Relaxed point defects in SSe3Zn4 (I-42m)

Each is one defect in a periodic cell, named by the atoms that it adds and removes. Nearby atoms may have rearranged, and its site needn't be the most stable one. Unless it was free, the lattice is the bulk crystal's, which may come from another functional.

One S vacancy (S5Se18Zn24, charge +2), relaxed in r2SCAN+rVV10:
47
Lattice="2.786 -8.358 -5.5691 2.786 8.358 -5.5691 8.358 -2.786 5.5691" pbc="T T T"
Se 5.622 -2.816 -8.335
Se 8.403 -0.047 -8.322
Se 5.536 2.822 -8.318
Zn 4.142 -4.11 -6.87
Zn 6.983 -1.407 -6.889
Zn 4.157 1.404 -6.893
Se 5.617 -5.552 -5.589
S 2.79 -2.761 -5.576
S 8.336 -2.78 -5.58
Se 5.594 0.022 -5.542
Se 11.137 -0.006 -5.517
Se 5.56 5.55 -5.517
Zn 7.037 -4.106 -4.188
Zn 9.642 -1.457 -4.22
Zn 4.16 -1.429 -4.232
Zn 7.033 1.463 -4.189
Zn 4.107 4.06 -4.224
Zn 12.223 -4.499 -3.87
Zn 4.51 -6.641 -3.83
Se 8.373 -5.583 -2.787
Se 5.55 -2.795 -2.787
Se 11.118 -2.745 -2.776
Se 2.811 0.043 -2.804
Se 8.352 -0.006 -2.783
Se 11.097 2.739 -2.817
Se 5.567 2.785 -2.777
Se 8.329 5.524 -2.817
Zn 9.44 -9.435 -1.734
Zn 1.695 -1.709 -1.722
Zn 6.908 -1.359 -1.381
Zn 6.942 -6.904 -1.321
Zn 4.247 -4.215 -1.315
Zn 9.775 -4.216 -1.35
Zn 4.271 1.328 -1.34
Zn 9.813 1.274 -1.349
Zn 6.864 4.246 -1.346
Se 8.346 2.769 -0.071
S 5.58 -5.579 0
Se 8.345 -2.783 -0.012
S 5.587 -0.019 -0.009
S 11.144 -0.042 -0.008
Zn 9.828 -6.899 1.313
Zn 6.939 -4.219 1.31
Zn 9.772 -1.371 1.317
Zn 4.242 -1.341 1.308
Zn 6.913 1.355 1.314
Se 8.41 0.045 2.76

One S vacancy (S5Se18Zn24, charge -2), relaxed in r2SCAN+rVV10:
47
Lattice="2.786 -8.358 -5.5691 2.786 8.358 -5.5691 8.358 -2.786 5.5691" pbc="T T T"
Se 5.459 -2.629 -8.537
Zn 4.128 -4.095 -7.049
Zn 6.98 -1.476 -7.008
Zn 4.143 1.469 -6.992
Se 5.619 -5.467 -5.63
S 2.789 -2.791 -5.57
S 8.389 -2.766 -5.609
Se 5.575 -0.003 -5.598
Zn 4.254 -7.4 -4.707
Zn 12.485 -3.745 -4.682
Zn 7.064 -4.114 -4.239
Zn 4.14 -1.436 -4.231
Zn 9.713 -1.388 -4.211
Zn 6.995 1.449 -4.24
Zn 4.083 4.2 -4.242
Se 2.888 -5.733 -2.94
Se 5.591 -8.355 -2.777
Se 8.372 -5.593 -2.782
Se 5.582 -2.803 -2.793
Se 11.105 -2.787 -2.779
Se 2.808 -0.009 -2.796
Se 8.34 0.033 -2.773
Se 5.55 2.819 -2.833
Se 8.378 5.566 -2.769
Zn 4.19 -4.313 -1.429
Zn 4.224 1.378 -1.387
Zn 9.814 1.426 -1.37
Zn 6.956 4.179 -1.369
Zn 6.946 -6.952 -1.324
Zn 9.794 -4.221 -1.34
Zn 6.896 -1.343 -1.342
Zn 9.798 -10.355 -0.811
Zn 1.358 -0.786 -0.835
Se 2.771 -2.814 -0.072
S 5.594 -5.571 0.008
Se 8.344 -2.782 0.021
S 5.524 -0.023 0.011
S 11.129 -0.004 -0.024
Se 8.419 -8.323 0.061
Se 8.279 2.685 0.06
Zn 6.954 -4.264 1.433
Zn 4.182 -1.429 1.367
Zn 9.793 -1.319 1.405
Zn 9.82 -6.882 1.49
Zn 6.935 1.183 1.464
Se 8.469 -5.416 2.958
Se 8.295 -0.187 2.971

One S vacancy (S5Se18Zn24, charge -3, atomic moments summing to 0.5 μB), loosely relaxed in r2SCAN+rVV10:
47
Lattice="2.786 -8.358 -5.5691 2.786 8.358 -5.5691 8.358 -2.786 5.5691" pbc="T T T"
Se 5.486 -2.642 -8.509
Zn 4.154 -4.1 -7.038
Zn 7.028 -1.424 -7.036
Zn 4.133 1.475 -6.995
Se 5.654 -5.458 -5.631
S 2.792 -2.8 -5.578
S 8.404 -2.743 -5.628
Se 5.585 -0.003 -5.608
Zn 3.994 -7.28 -4.883
Zn 12.536 -3.903 -4.649
Zn 7.083 -4.099 -4.253
Zn 4.14 -1.436 -4.24
Zn 9.762 -1.393 -4.233
Zn 7.002 1.45 -4.247
Zn 4.1 4.198 -4.243
Se 5.504 -8.287 -2.904
Se 2.855 -5.669 -2.886
Se 8.364 -5.59 -2.781
Se 5.58 -2.811 -2.797
Se 11.11 -2.814 -2.773
Se 2.812 -0.031 -2.795
Se 8.343 0.01 -2.792
Se 5.561 2.812 -2.826
Zn 6.881 -6.969 -1.37
Zn 4.168 -4.291 -1.387
Zn 4.217 1.36 -1.38
Zn 9.808 1.408 -1.388
Zn 6.981 4.211 -1.39
Zn 9.781 -4.215 -1.324
Zn 6.897 -1.355 -1.349
Zn 1.22 -0.905 -0.868
Zn 10.076 -10.371 -0.524
Se 8.384 -8.317 -0.004
S 5.596 -5.562 0.014
Se 2.815 -2.803 -0.011
Se 8.336 -2.776 0.037
S 5.526 -0.044 0.01
S 11.129 0.002 -0.017
Se 8.239 2.646 0.024
Zn 9.773 -6.911 1.442
Zn 4.221 -1.427 1.447
Zn 9.804 -1.314 1.422
Zn 6.911 -4.227 1.454
Zn 6.93 1.176 1.453
Se 8.447 -5.455 2.905
Se 5.686 -2.726 2.914
Se 8.322 -0.146 2.945

One Se vacancy (S6Se17Zn24, charge +2), relaxed in r2SCAN+rVV10:
47
Lattice="2.786 -8.358 -5.5691 2.786 8.358 -5.5691 8.358 -2.786 5.5691" pbc="T T T"
Se 5.544 -2.802 -8.355
Zn 7.339 -1.77 -7.237
Zn 3.811 1.766 -7.246
Zn 4.147 -4.196 -6.913
Se 5.574 -5.612 -5.572
Se 11.149 -0.024 -5.573
S 8.362 -2.826 -5.534
Zn 4.102 -7.04 -4.262
Zn 12.619 -4.116 -4.251
Zn 4.157 4.172 -4.258
Zn 6.987 -4.195 -4.223
Zn 9.731 -1.451 -4.244
Zn 3.793 -1.765 -3.92
Zn 7.36 1.792 -3.9
Se 5.558 -8.316 -2.777
Se 2.831 -5.562 -2.787
Se 8.355 -5.572 -2.777
Se 5.599 -2.779 -2.799
Se 11.145 -2.829 -2.785
Se 2.792 0.04 -2.796
Se 8.372 -0.028 -2.789
Se 5.542 2.797 -2.787
Se 8.346 5.565 -2.781
Zn 9.794 -9.802 -1.38
Zn 1.332 -1.34 -1.376
Zn 6.957 -6.932 -1.34
Zn 4.223 -4.18 -1.327
Zn 9.754 -4.22 -1.34
Zn 6.887 -1.311 -1.335
Zn 4.26 1.319 -1.327
Zn 9.78 1.383 -1.338
Zn 6.948 4.206 -1.33
S 11.124 -5.61 -0.048
S 5.61 -5.536 -0.037
Se 8.349 -2.76 -0.023
Se 2.796 -2.739 -0.001
S 5.583 0.008 0.023
S 11.129 0.023 0.021
Se 8.361 2.787 0.027
Zn 9.776 -6.942 1.333
Zn 9.759 -1.348 1.335
Zn 6.948 -4.175 1.351
Zn 4.246 -1.321 1.376
Zn 6.923 1.354 1.379
Se 8.355 -5.578 2.766
Se 8.358 -0.007 2.779
S 8.352 -2.791 5.535

One Se vacancy (S6Se17Zn24, charge -2), relaxed in r2SCAN+rVV10:
47
Lattice="2.786 -8.358 -5.5691 2.786 8.358 -5.5691 8.358 -2.786 5.5691" pbc="T T T"
Se 5.692 -2.605 -8.159
Se 5.498 2.607 -8.16
Zn 4.165 -4.057 -6.944
Zn 7.053 -0.869 -6.403
Zn 4.144 0.875 -6.314
Se 5.561 -5.569 -5.58
S 8.363 -2.804 -5.631
S 13.912 -2.783 -5.553
Se 11.107 0.006 -5.555
Se 5.556 5.554 -5.569
S 2.826 2.815 -5.477
Zn 7.083 0.964 -4.78
Zn 4.062 -0.978 -4.726
Zn 4.112 -6.974 -4.164
Zn 6.97 -4.05 -4.242
Zn 9.698 -1.516 -4.198
Zn 12.614 -4.164 -4.139
Zn 4.131 4.176 -4.057
Se 5.457 -2.61 -2.986
Se 5.665 2.625 -2.955
Se 5.597 -8.361 -2.82
Se 8.344 -5.533 -2.841
Se 11.176 -2.785 -2.752
Se 2.755 -0.005 -2.766
Se 8.386 0.002 -2.793
Se 11.155 2.76 -2.787
Zn 4.219 -4.169 -1.503
Zn 6.914 -6.879 -1.408
Zn 9.813 -4.256 -1.371
Zn 6.905 -1.378 -1.443
Zn 4.239 1.381 -1.421
Zn 6.872 4.137 -1.442
Zn 9.77 -9.788 -1.335
Zn 1.334 -1.343 -1.339
Zn 9.835 1.296 -1.325
S 5.587 -5.495 -0.091
S 11.093 -5.638 0.024
Se 8.365 -2.773 -0.015
S 5.58 -0.007 -0.04
Se 8.384 2.79 0.002
Zn 6.932 -4.242 1.328
Zn 4.222 -1.351 1.31
Zn 6.908 1.355 1.319
Zn 9.85 -7.047 1.447
Zn 9.797 -1.313 1.391
Se 5.574 -2.797 2.772
Se 8.333 0.037 2.803

One Se vacancy (S6Se17Zn24, charge -1, atomic moments summing to 0.6 μB), relaxed in r2SCAN+rVV10:
47
Lattice="2.786 -8.358 -5.5691 2.786 8.358 -5.5691 8.358 -2.786 5.5691" pbc="T T T"
Se 8.334 0.006 -8.319
Se 5.689 -2.642 -8.185
Se 5.507 2.629 -8.189
Zn 4.163 -4.071 -6.942
Zn 6.938 -1 -6.489
Zn 4.271 0.979 -6.42
Se 5.567 -5.568 -5.572
S 8.362 -2.767 -5.594
Se 5.566 5.568 -5.57
S 2.786 -2.795 -5.545
Se 11.144 0.007 -5.548
S 2.842 2.772 -5.526
Zn 6.939 1.031 -4.685
Zn 4.193 -1.047 -4.629
Zn 4.118 -6.983 -4.178
Zn 12.627 -4.155 -4.15
Zn 6.987 -4.066 -4.229
Zn 9.745 -1.498 -4.171
Zn 4.142 4.16 -4.109
Se 5.469 -2.631 -2.968
Se 5.652 2.644 -2.933
Se 8.345 -5.543 -2.822
Se 2.786 0.013 -2.824
Se 8.35 -0.004 -2.838
Se 11.209 -2.795 -2.699
Zn 4.208 -4.178 -1.483
Zn 9.785 -9.796 -1.352
Zn 6.926 -6.891 -1.382
Zn 9.793 -4.25 -1.354
Zn 6.888 -1.363 -1.429
Zn 1.359 -1.34 -1.367
Zn 9.831 1.298 -1.372
Zn 4.233 1.377 -1.403
Zn 6.886 4.164 -1.424
S 5.528 -5.559 -0.079
Se 8.327 -2.778 -0.015
S 0.001 0.001 -0.003
S 5.552 -0.012 -0.018
Se 8.391 2.785 -0.001
Zn 6.884 -4.263 1.314
Zn 6.903 1.355 1.319
Zn 9.857 -6.997 1.438
Zn 4.193 -1.343 1.366
Zn 9.77 -1.306 1.362
Se 8.362 -5.58 2.767
Se 5.57 -2.798 2.772
Se 8.338 0.041 2.794

One Se vacancy (S6Se17Zn24, charge -3, atomic moments summing to 0.5 μB), relaxed in r2SCAN+rVV10:
47
Lattice="2.786 -8.358 -5.5691 2.786 8.358 -5.5691 8.358 -2.786 5.5691" pbc="T T T"
Se 8.332 -0.04 -8.32
Se 5.662 -2.645 -8.194
Se 5.519 2.665 -8.207
Zn 4.142 -4.085 -6.957
Zn 6.849 -1.023 -6.299
Zn 4.346 0.997 -6.148
Se 5.556 -5.584 -5.576
S 8.399 -2.836 -5.568
S 13.922 -2.793 -5.557
Se 11.103 -0.025 -5.542
S 2.784 2.851 -5.496
Zn 6.789 1.066 -4.97
Zn 4.293 -1.08 -4.835
Zn 6.983 -4.084 -4.224
Zn 4.124 -6.993 -4.144
Zn 12.585 -4.136 -4.127
Zn 9.688 -1.509 -4.127
Zn 4.109 4.18 -4.098
Se 5.489 -2.64 -2.955
Se 8.303 0.072 -2.878
Se 5.64 2.678 -2.919
Se 8.357 -5.56 -2.815
Se 2.807 -0.047 -2.824
Se 11.152 2.774 -2.786
Se 8.352 5.559 -2.801
Se 11.234 -2.726 -2.683
Zn 4.255 -4.175 -1.484
Zn 6.937 -1.343 -1.459
Zn 6.902 -6.913 -1.387
Zn 9.855 -4.239 -1.381
Zn 1.372 -1.329 -1.355
Zn 9.785 1.28 -1.379
Zn 4.22 1.378 -1.44
Zn 6.862 4.146 -1.408
Zn 9.765 -9.809 -1.332
S 5.618 -5.485 -0.09
S 11.091 -5.653 0.004
Se 2.793 -2.792 0.002
Se 8.385 -2.759 -0.032
S 5.576 -0.003 -0.04
Se 8.389 2.79 0.006
Zn 6.948 -4.222 1.313
Zn 4.2 -1.309 1.347
Zn 6.916 1.35 1.317
Zn 9.84 -7.027 1.42
Zn 9.833 -1.326 1.381
Se 8.33 -0.001 2.791

One Zn vacancy (S6Se18Zn23, charge -2), relaxed in r2SCAN+rVV10:
47
Lattice="2.786 -8.358 -5.5691 2.786 8.358 -5.5691 8.358 -2.786 5.5691" pbc="T T T"
Se 5.574 -2.777 -8.341
Zn 7.102 -1.381 -7
Zn 4.197 1.519 -6.973
Zn 4.217 -4.182 -6.867
S 2.796 -2.793 -5.57
S 8.369 -2.783 -5.585
Se 5.57 -0.017 -5.585
S 2.812 -8.334 -5.548
Se 5.509 -5.633 -5.471
Zn 6.989 -4.176 -4.3
Zn 12.643 -4.089 -4.256
Zn 7.001 1.434 -4.253
Zn 9.734 -1.451 -4.23
Zn 4.137 -1.437 -4.207
Zn 4.132 4.165 -4.216
Se 5.486 -8.265 -2.886
Se 2.877 -5.673 -2.87
Se 8.349 -5.569 -2.774
Se 5.579 -2.805 -2.795
Se 11.158 -2.783 -2.773
Se 2.797 0.005 -2.765
Se 8.356 -0.006 -2.8
Se 5.568 2.777 -2.798
Zn 6.869 -7.006 -1.408
Zn 4.141 -4.274 -1.416
Zn 9.81 -4.238 -1.36
Zn 6.897 -1.354 -1.367
Zn 9.793 1.356 -1.368
Zn 6.921 4.227 -1.373
Zn 9.827 -9.86 -1.309
Zn 1.285 -1.312 -1.314
Zn 4.173 1.429 -1.285
Se 8.37 -8.35 0.002
S 5.568 -5.58 -0.026
Se 2.793 -2.78 -0.009
Se 8.363 -2.781 0.005
S 5.574 -0.002 -0.004
S 11.141 0.004 -0.004
Se 8.355 2.787 0.009
Zn 6.908 -4.25 1.341
Zn 9.875 -6.986 1.415
Zn 4.167 -1.287 1.411
Zn 9.806 -1.338 1.381
Zn 6.911 1.344 1.371
Se 8.369 -5.584 2.764
Se 5.574 -2.785 2.761
Se 8.354 0.004 2.801

One Zn vacancy (S6Se18Zn23, charge -1, atomic moments summing to 0.7 μB), relaxed in r2SCAN+rVV10:
47
Lattice="2.786 -8.358 -5.5691 2.786 8.358 -5.5691 8.358 -2.786 5.5691" pbc="T T T"
Se 5.565 -2.782 -8.344
Zn 7.048 -1.396 -6.969
Zn 4.177 1.489 -6.959
Zn 4.217 -4.187 -6.866
S 2.8 -2.798 -5.563
S 8.37 -2.776 -5.593
Se 5.558 -0.012 -5.569
S 2.815 -8.331 -5.537
Se 5.496 -5.649 -5.449
Zn 6.984 -4.17 -4.317
Zn 12.634 -4.094 -4.267
Zn 9.727 -1.453 -4.226
Zn 4.13 -1.437 -4.192
Zn 7.004 1.432 -4.243
Zn 4.131 4.157 -4.212
Se 5.502 -8.283 -2.837
Se 2.87 -5.663 -2.836
Se 8.359 -5.554 -2.787
Se 5.584 -2.806 -2.796
Se 11.157 -2.793 -2.78
Se 2.792 0.007 -2.757
Se 8.358 -0.007 -2.798
Se 5.564 2.775 -2.796
Zn 6.901 -6.962 -1.402
Zn 4.178 -4.258 -1.402
Zn 9.814 -4.237 -1.357
Zn 6.9 -1.352 -1.37
Zn 9.792 1.35 -1.367
Zn 6.915 4.223 -1.377
Zn 9.847 -9.862 -1.332
Zn 1.279 -1.304 -1.324
Zn 4.167 1.433 -1.289
Se 8.371 -8.369 -0.012
S 5.577 -5.577 -0.015
Se 2.778 -2.782 -0.017
Se 8.37 -2.774 0.001
S 5.574 0.006 -0.008
S 11.147 0.005 -0.008
Se 8.354 2.786 0.002
Zn 6.926 -4.231 1.332
Zn 9.862 -6.985 1.373
Zn 4.17 -1.292 1.355
Zn 9.814 -1.338 1.376
Zn 6.919 1.346 1.367
Se 8.375 -5.593 2.764
Se 5.559 -2.771 2.759
Se 8.365 0.006 2.798

One interstitial S atom (S7Se18Zn24, charge -2), relaxed in r2SCAN+rVV10:
49
Lattice="2.786 -8.358 -5.5691 2.786 8.358 -5.5691 8.358 -2.786 5.5691" pbc="T T T"
Se 5.561 -2.79 -8.344
Se 8.328 -0.002 -8.295
Zn 4.174 1.48 -6.972
Zn 6.97 -1.459 -6.906
Zn 4.191 -4.089 -6.773
S 8.336 -2.806 -5.62
Se 5.486 -0.043 -5.629
S 2.852 -8.349 -5.518
Se 5.657 -5.515 -5.507
S 2.823 -2.783 -5.475
S 3.054 2.793 -5.533
Zn 6.916 1.452 -4.383
Zn 9.692 -1.461 -4.306
Zn 4.215 -6.98 -4.233
Zn 4.225 4.138 -4.158
Zn 7.1 -4.121 -4.149
Zn 12.6 -4.02 -4.142
Zn 4.112 -1.386 -4.148
Se 8.305 0.029 -3.128
Se 8.429 -5.676 -2.851
Se 2.832 -5.551 -2.839
Se 5.612 -2.739 -2.789
Se 2.686 0.029 -2.818
Se 5.639 2.775 -2.759
Se 11.09 -2.734 -2.742
Se 11.086 2.694 -2.689
Zn 6.945 -6.903 -1.363
Zn 9.847 -4.375 -1.38
Zn 4.232 -4.163 -1.403
Zn 1.318 -1.365 -1.361
Zn 4.123 1.386 -1.426
Zn 6.968 4.314 -1.404
Zn 9.828 -9.817 -1.294
Zn 6.983 -1.304 -1.339
Zn 9.678 1.251 -1.274
S 5.517 -5.569 -0.082
S 5.282 0.015 -0.066
Se 8.368 -8.355 -0.003
Se 8.338 -3.173 -0.026
Se 2.783 -2.778 -0.003
S 8.337 -0.075 -0.016
Se 8.385 3.086 0.026
Zn 9.708 -1.332 1.268
Zn 7.013 1.249 1.257
Zn 9.758 -6.901 1.377
Zn 6.883 -4.371 1.39
Zn 4.158 -1.313 1.35
Se 5.616 -2.726 2.718
Se 8.435 0.023 3.094

One interstitial S atom (S7Se18Zn24, charge -1, atomic moments summing to 0.7 μB), relaxed in r2SCAN+rVV10:
49
Lattice="2.786 -8.358 -5.5691 2.786 8.358 -5.5691 8.358 -2.786 5.5691" pbc="T T T"
Se 5.59 -2.772 -8.361
Se 8.314 0.008 -8.32
Zn 4.173 -4.11 -6.907
Zn 6.984 -1.44 -6.902
Zn 4.221 1.461 -6.936
S 2.839 -8.318 -5.569
Se 5.608 -5.511 -5.562
S 8.347 -2.762 -5.577
Se 5.545 -0.037 -5.562
S 8.296 2.749 -5.609
S 2.826 -2.828 -5.534
S 3.064 2.79 -5.519
Zn 4.194 -6.972 -4.251
Zn 7.052 -4.108 -4.189
Zn 9.733 -1.47 -4.234
Zn 4.12 -1.441 -4.183
Zn 6.953 1.436 -4.25
Zn 12.635 -3.994 -4.145
Zn 4.255 4.146 -4.147
Se 8.375 -5.645 -2.857
Se 8.37 0.011 -2.934
Se 2.83 -5.564 -2.827
Se 5.595 -2.765 -2.776
Se 2.706 0.003 -2.848
Se 11.133 -2.751 -2.709
Se 11.116 2.715 -2.713
Se 5.639 2.789 -2.715
Zn 6.919 -6.915 -1.368
Zn 9.844 -4.384 -1.399
Zn 4.226 -4.201 -1.38
Zn 1.327 -1.353 -1.369
Zn 4.099 1.383 -1.441
Zn 6.958 4.354 -1.379
Zn 9.786 -9.821 -1.349
Zn 6.911 -1.381 -1.251
Zn 9.797 1.345 -1.181
S 5.269 0.013 -0.071
Se 8.361 -8.357 -0.002
Se 8.343 -3.159 -0.026
Se 2.778 -2.784 -0.021
S 8.334 -0.037 -0.009
Se 8.393 3.109 0.035
Zn 9.764 -1.395 1.207
Zn 6.905 1.346 1.182
Zn 4.127 -1.322 1.345
Zn 9.782 -6.915 1.374
Zn 6.873 -4.376 1.389
Se 5.593 -2.736 2.697
Se 8.359 0.018 2.92

One interstitial Se atom (S6Se19Zn24, charge -2), loosely relaxed in r2SCAN+rVV10:
49
Lattice="2.786 -8.358 -5.5691 2.786 8.358 -5.5691 8.358 -2.786 5.5691" pbc="T T T"
Se 5.576 2.648 -8.344
Se 5.396 -2.126 -7.704
Zn 4.433 0.771 -7.091
Zn 4.18 -3.989 -6.938
Zn 7.196 -1.263 -6.599
S 3.012 2.106 -5.929
Se 5.556 -5.564 -5.588
Se 11.135 -0.008 -5.526
S 8.354 2.792 -5.521
S 8.376 -2.708 -5.381
Se 5.789 0.096 -5.205
Zn 4.174 3.738 -4.709
Zn 12.39 -4.282 -4.52
Zn 4.143 -7.049 -4.256
Zn 6.999 -4.161 -4.204
Zn 4.14 -1.42 -4.206
Zn 9.715 -1.355 -4.068
Zn 7.069 1.656 -3.933
Se 11.077 -2.955 -2.955
Se 5.594 -8.353 -2.767
Se 5.554 -2.828 -2.777
Se 2.746 -0.016 -2.756
Se 11.089 2.75 -2.76
Se 5.375 2.948 -2.824
Se 8.321 -5.6 -2.742
Se 8.365 0.047 -2.652
Zn 6.628 4.501 -1.466
Zn 9.809 -9.748 -1.385
Zn 4.221 -4.3 -1.389
Zn 4.201 1.362 -1.386
Zn 6.907 -6.929 -1.303
Zn 9.788 -4.244 -1.341
Zn 1.302 -1.394 -1.338
Zn 6.886 -1.372 -1.341
Zn 9.889 1.217 -1.192
Se 7.853 2.885 -0.341
Se 2.819 -2.829 -0.054
Se 8.341 -2.785 0.022
S 5.521 -0.007 -0.025
S 11.103 5.567 -0.035
S 11.069 -5.582 0.102
Se 10.42 1.872 0.979
Zn 4.199 -1.355 1.322
Zn 9.873 -1.286 1.296
Zn 6.9 1.415 1.287
Zn 9.781 -6.955 1.444
Zn 6.922 -4.217 1.377
Se 5.547 -2.739 2.766
Se 8.345 0.048 2.781

One interstitial Se atom (S6Se19Zn24, charge -1, atomic moments summing to 0.7 μB), loosely relaxed in r2SCAN+rVV10:
49
Lattice="2.786 -8.358 -5.5691 2.786 8.358 -5.5691 8.358 -2.786 5.5691" pbc="T T T"
Se 8.36 -0.04 -8.362
Se 5.6 2.718 -8.359
Se 5.221 -2.256 -7.547
Zn 4.328 1.058 -7.091
Zn 4.055 -4.171 -6.79
Zn 7.18 -1.34 -6.706
Se 5.581 -5.624 -5.559
S 8.367 2.77 -5.554
S 8.399 -2.756 -5.458
Se 11.122 -0.021 -5.546
Se 5.7 0.074 -5.358
Zn 4.292 3.809 -4.683
Zn 12.371 -4.135 -4.537
Zn 4.12 -1.46 -4.26
Se 2.267 4.875 -4.327
Zn 4.133 -7.061 -4.229
Zn 7.025 -4.166 -4.231
Zn 9.69 -1.375 -4.104
Zn 7.059 1.563 -4.04
Se 11.089 -2.894 -2.903
Se 8.326 -5.606 -2.755
Se 5.594 -2.8 -2.836
Se 2.771 -0.043 -2.78
Se 5.43 2.871 -2.834
Se 8.383 0.062 -2.678
Se 11.058 2.759 -2.704
Zn 6.712 4.4 -1.498
Zn 9.799 -9.75 -1.4
Zn 4.301 -4.266 -1.418
Zn 6.912 -1.359 -1.372
Zn 4.207 1.329 -1.396
Zn 6.899 -6.954 -1.34
Zn 9.784 -4.255 -1.344
Zn 1.314 -1.381 -1.346
Zn 9.836 1.34 -1.091
S 11.254 -0.468 -0.293
Se 7.958 2.844 -0.248
Se 2.875 -2.811 -0.107
Se 8.34 -2.799 0.007
S 5.546 -0.015 -0.036
S 10.989 -5.619 0.13
Zn 4.222 -1.359 1.308
Zn 9.852 -1.357 1.325
Zn 6.878 1.372 1.322
Zn 6.926 -4.24 1.362
Zn 9.697 -6.963 1.479
Se 5.564 -2.757 2.749
Se 8.355 0.016 2.75
S 8.337 -2.758 5.515

One interstitial Zn atom (S6Se18Zn25, charge +2), relaxed in r2SCAN+rVV10:
49
Lattice="2.786 -8.358 -5.5691 2.786 8.358 -5.5691 8.358 -2.786 5.5691" pbc="T T T"
S 5.579 -0.008 -11.111
Se 5.569 -2.774 -8.348
Se 8.329 0.014 -8.333
Zn 6.988 -1.42 -6.915
Zn 4.146 1.459 -6.917
Zn 4.242 -4.024 -6.796
S 8.341 -2.753 -5.555
Se 5.546 0.002 -5.566
S 2.799 2.813 -5.578
S 8.338 2.777 -5.586
Se 5.544 5.55 -5.591
Se 5.569 -5.582 -5.529
Se 11.122 0.03 -5.547
Zn 6.996 1.428 -4.251
Zn 4.107 -7.008 -4.183
Zn 6.996 -4.091 -4.218
Zn 12.58 -4.1 -4.176
Zn 4.128 -1.411 -4.212
Zn 9.7 -1.423 -4.205
Zn 4.124 4.148 -4.201
Se 2.779 -5.562 -2.782
Se 8.309 -5.535 -2.76
Se 5.528 -2.794 -2.8
Se 11.135 -2.752 -2.771
Se 2.776 -0.018 -2.755
Se 8.362 0.04 -2.807
Se 5.586 2.795 -2.804
Se 11.144 2.783 -2.77
Se 8.339 5.562 -2.762
Zn 6.888 -1.316 -1.518
Zn 9.899 -4.308 -1.448
Zn 4.214 -4.238 -1.361
Zn 9.794 1.343 -1.361
Zn 4.14 1.453 -1.443
Zn 6.895 -6.931 -1.348
Zn 1.314 -1.351 -1.338
Zn 9.79 -9.783 -1.211
Zn 6.798 4.154 -1.241
S 11.127 -5.564 0.027
Se 8.342 -2.765 -0.016
S 5.575 0.005 0.022
Se 8.388 2.826 -0.007
Zn 9.79 -6.921 1.381
Zn 6.91 -4.341 1.355
Zn 4.055 -1.358 1.357
Zn 6.934 -1.352 1.394
Zn 9.921 -1.333 1.354
Zn 6.922 1.521 1.367
Se 8.375 0.032 2.81

One interstitial Zn atom (S6Se18Zn25, charge +1, atomic moments summing to 0.6 μB), relaxed in r2SCAN+rVV10:
49
Lattice="2.786 -8.358 -5.5691 2.786 8.358 -5.5691 8.358 -2.786 5.5691" pbc="T T T"
S 5.585 -0.001 -11.124
Se 5.579 -2.758 -8.344
Se 8.345 0.018 -8.327
Se 5.565 2.792 -8.349
Zn 6.996 -1.414 -6.906
Zn 4.127 1.453 -6.928
Zn 4.241 -4.033 -6.792
Se 5.55 0.019 -5.562
S 8.341 2.787 -5.576
Se 5.585 -5.56 -5.509
S 2.787 -2.776 -5.53
S 8.327 -2.759 -5.536
Se 11.129 0.022 -5.547
Zn 4.126 -7.003 -4.191
Zn 7.016 -4.104 -4.175
Zn 12.588 -4.11 -4.2
Zn 4.135 -1.411 -4.204
Zn 9.695 -1.425 -4.2
Zn 6.991 1.45 -4.223
Zn 4.114 4.164 -4.219
Se 8.353 -5.578 -2.776
Se 5.543 -2.781 -2.773
Se 11.149 -2.765 -2.798
Se 2.743 0 -2.802
Se 8.346 0.026 -2.79
Se 5.551 2.809 -2.811
Se 11.134 2.791 -2.777
Se 8.282 5.522 -2.703
Zn 9.905 -4.31 -1.439
Zn 4.211 -4.23 -1.357
Zn 1.325 -1.339 -1.361
Zn 6.895 -1.323 -1.428
Zn 9.788 1.347 -1.365
Zn 4.113 1.442 -1.446
Zn 9.792 -9.788 -1.26
Zn 6.914 -6.91 -1.347
Zn 6.804 4.149 -1.238
Se 8.41 -2.845 -0.073
S 5.482 0.075 -0.066
Se 2.764 -2.784 -0.021
S 11.143 0.023 -0.015
Se 8.374 2.785 0.016
Zn 4.115 -1.336 1.348
Zn 9.846 -1.325 1.33
Zn 9.794 -6.914 1.378
Zn 6.902 -4.283 1.359
Zn 6.928 -1.363 1.375
Zn 6.917 1.413 1.353
Se 8.425 0.066 2.874

S in place of one Zn atom (S7Se18Zn23, charge +2), loosely relaxed in r2SCAN+rVV10:
48
Lattice="2.786 -8.358 -5.5691 2.786 8.358 -5.5691 8.358 -2.786 5.5691" pbc="T T T"
Se 5.582 -2.817 -8.357
Zn 4.055 -4.1 -6.966
Zn 6.913 -1.441 -6.89
Zn 4.104 1.365 -6.925
S 2.795 -2.757 -5.587
S 8.356 -2.754 -5.617
S 2.812 2.771 -5.612
Se 5.529 5.547 -5.563
Se 5.607 -5.522 -5.511
Se 5.567 0.031 -5.543
S 8.364 2.797 -5.541
S 4.202 -6.937 -4.153
Zn 12.534 -4.202 -4.213
Zn 4.117 -1.416 -4.21
Zn 9.688 -1.42 -4.229
Zn 7.022 1.45 -4.177
Zn 4.127 4.073 -4.209
Zn 7.096 -4.021 -4.127
Se 5.611 -8.306 -2.752
Se 8.38 -5.555 -2.793
Se 2.852 -5.523 -2.791
Se 5.573 -2.751 -2.782
Se 11.143 -2.778 -2.832
Se 2.771 0.01 -2.788
Se 8.358 -0.004 -2.786
Se 11.156 2.74 -2.798
Se 5.537 2.753 -2.753
Se 8.302 5.568 -2.796
Zn 9.784 -9.819 -1.416
Zn 9.802 -4.184 -1.371
Zn 1.361 -1.383 -1.407
Zn 4.252 1.25 -1.366
Zn 9.791 1.328 -1.361
Zn 6.897 4.198 -1.357
Zn 7.003 -6.817 -1.275
Zn 4.322 -4.15 -1.28
Zn 6.949 -1.339 -1.345
S 11.031 5.421 -0.111
Se 8.376 -8.39 -0.029
Se 8.365 -2.785 0.008
S 5.584 -0.011 0.011
Se 8.334 2.751 -0.022
Zn 9.757 -6.868 1.241
Zn 4.241 -1.395 1.269
Zn 9.819 -1.337 1.326
Zn 6.943 -4.205 1.378
Zn 6.929 1.336 1.358
Se 8.367 -0.019 2.776
